Relaxed point defects in MgGa2S4 (R-3m)

Each is one defect in a periodic cell, named by the atoms that it adds and removes. Nearby atoms may have rearranged, and its site needn't be the most stable one. Unless it was free, the lattice is the bulk crystal's, which may come from another functional.

Ga in place of one Mg atom (Ga15Mg6S28, charge -1), relaxed in r2SCAN+rVV10:
49
Lattice="-9.2376 3.2 0 -1.8475 9.6 0 -1.8475 -1.0667 -12.2241" pbc="T T T"
Mg -3.7 2.116 -12.217
S -3.637 -0.033 -10.863
S -9.279 3.168 -10.874
S -5.54 3.197 -10.862
S -11.087 6.418 -10.874
S -7.393 6.379 -10.876
S -3.682 6.451 -10.874
S -9.211 9.605 -10.878
Ga -9.233 3.167 -8.665
Ga -5.514 3.203 -8.67
Ga -11.064 6.415 -8.68
Ga -7.409 6.378 -8.681
Ga -3.696 6.382 -8.666
Ga -9.221 9.59 -8.686
Ga -5.582 9.621 -8.647
S -7.331 2.097 -7.694
S -3.651 2.196 -7.677
S -9.25 5.307 -7.704
S -5.569 5.319 -7.692
S -11.042 8.529 -7.693
S -7.428 8.474 -7.686
S -3.696 8.503 -7.703
S -9.28 9.547 -4.55
S -9.237 3.229 -4.533
S -5.51 3.25 -4.538
S -1.884 3.207 -4.546
S -7.361 6.415 -4.541
S -3.682 6.417 -4.532
S -5.601 9.641 -4.543
Ga -7.36 2.116 -3.579
Ga -1.867 5.317 -3.551
Ga -9.235 5.35 -3.568
Ga -7.415 8.532 -3.565
Ga -3.702 8.563 -3.572
Ga -3.704 2.145 -3.546
Ga -5.523 5.353 -3.55
S -3.717 2.127 -1.354
S -9.245 5.283 -1.36
S -1.841 5.315 -1.357
S -5.536 5.352 -1.356
S -7.388 8.537 -1.373
S -3.648 8.566 -1.362
S -9.291 11.765 -1.365
Ga -0.001 0.003 -0.002
Mg -5.553 3.207 -0.009
Mg -7.4 6.4 -0.008
Mg -3.68 6.403 -0.003
Mg -9.228 9.616 -0.013
Mg -5.526 9.591 0

Ga in place of one Mg atom (Ga33Mg15S64, charge +1), relaxed in r2SCAN+rVV10:
112
Lattice="-14.7801 0 0 -7.3901 -12.7999 0 -7.3901 4.2666 12.2241" pbc="T T T"
Mg -14.781 -12.798 0
Mg -9.255 -9.576 0
Mg -5.532 -9.572 0.001
Mg -14.779 -6.405 -0.001
Mg -11.085 -6.399 0
Mg -7.392 -6.392 0.001
Mg -3.695 -6.399 0
Mg -12.915 -3.221 0.001
Mg -9.231 -3.201 0.002
Mg -5.548 -3.204 0.001
Mg -3.723 -0.002 0
Ga 0 0.002 0.002
S -20.375 -11.761 1.307
S -9.185 -11.764 1.307
S -7.393 -8.537 1.345
S -14.778 -2.072 1.306
S -11.087 -2.126 1.345
S -3.688 -2.133 1.344
S -16.632 -11.725 1.358
S -12.926 -11.727 1.358
S -18.473 -8.54 1.359
S -14.78 -8.532 1.357
S -11.09 -8.54 1.359
S -16.619 -5.332 1.359
S -12.94 -5.329 1.359
S -9.241 -5.334 1.352
S -5.539 -5.336 1.353
S -7.388 -2.128 1.353
Ga -22.166 -8.525 3.525
Ga -18.458 -8.526 3.54
Ga -14.774 -8.53 3.536
Ga -11.092 -8.528 3.539
Ga -20.316 -5.332 3.533
Ga -16.618 -5.343 3.539
Ga -12.928 -5.341 3.539
Ga -9.233 -5.33 3.533
Ga -18.475 -2.134 3.524
Ga -14.775 -2.117 3.52
Ga -11.073 -2.133 3.525
Ga -7.383 -2.129 3.533
Ga -16.613 1.062 3.52
Ga -12.941 1.063 3.519
Ga -9.223 1.078 3.539
Ga -5.546 1.077 3.538
S -20.319 -9.611 4.501
S -16.62 -9.597 4.535
S -12.932 -9.597 4.535
S -9.234 -9.612 4.503
S -18.47 -6.397 4.533
S -14.773 -6.401 4.535
S -11.079 -6.399 4.533
S -7.386 -6.401 4.524
S -16.612 -3.192 4.501
S -12.939 -3.191 4.501
S -9.234 -3.196 4.525
S -5.535 -3.197 4.525
S -14.777 0.002 4.515
S -11.092 0.009 4.5
S -7.385 0.002 4.533
S -3.68 0.007 4.503
S -25.881 -8.536 7.721
S -22.176 -8.53 7.69
S -18.468 -8.539 7.724
S -14.784 -8.532 7.709
S -24.025 -5.331 7.698
S -20.326 -5.333 7.699
S -16.621 -5.338 7.724
S -12.949 -5.337 7.724
S -22.174 -2.128 7.699
S -18.481 -2.129 7.691
S -14.787 -2.128 7.689
S -11.089 -2.132 7.691
S -20.326 1.083 7.722
S -16.629 1.069 7.688
S -12.941 1.067 7.688
S -9.241 1.081 7.723
Ga -24.015 -9.605 8.685
Ga -20.338 -9.607 8.685
Ga -16.62 -9.593 8.705
Ga -12.947 -9.591 8.704
Ga -22.177 -6.399 8.691
Ga -18.487 -6.396 8.699
Ga -14.785 -6.414 8.705
Ga -11.085 -6.394 8.699
Ga -20.326 -3.198 8.691
Ga -16.633 -3.187 8.685
Ga -12.942 -3.186 8.684
Ga -9.244 -3.197 8.691
Ga -18.468 0 8.685
Ga -14.787 0.002 8.688
Ga -11.103 -0.003 8.684
Ga -7.394 -0.004 8.7
S -14.783 -6.459 10.918
S -25.873 -6.397 10.879
S -22.173 -6.402 10.871
S -18.473 -6.404 10.879
S -24.022 -3.195 10.871
S -20.319 -3.197 10.871
S -16.621 -3.201 10.866
S -12.941 -3.198 10.865
S -22.167 0.007 10.88
S -18.471 0.009 10.866
S -14.781 0.002 10.867
S -11.088 0.009 10.865
S -20.376 3.233 10.917
S -16.634 3.196 10.866
S -12.93 3.194 10.865
S -9.185 3.231 10.918
Mg -25.838 -8.528 12.223
Mg -24.013 -5.327 12.223
Mg -20.33 -5.33 12.222
Mg -24.029 1.042 12.223
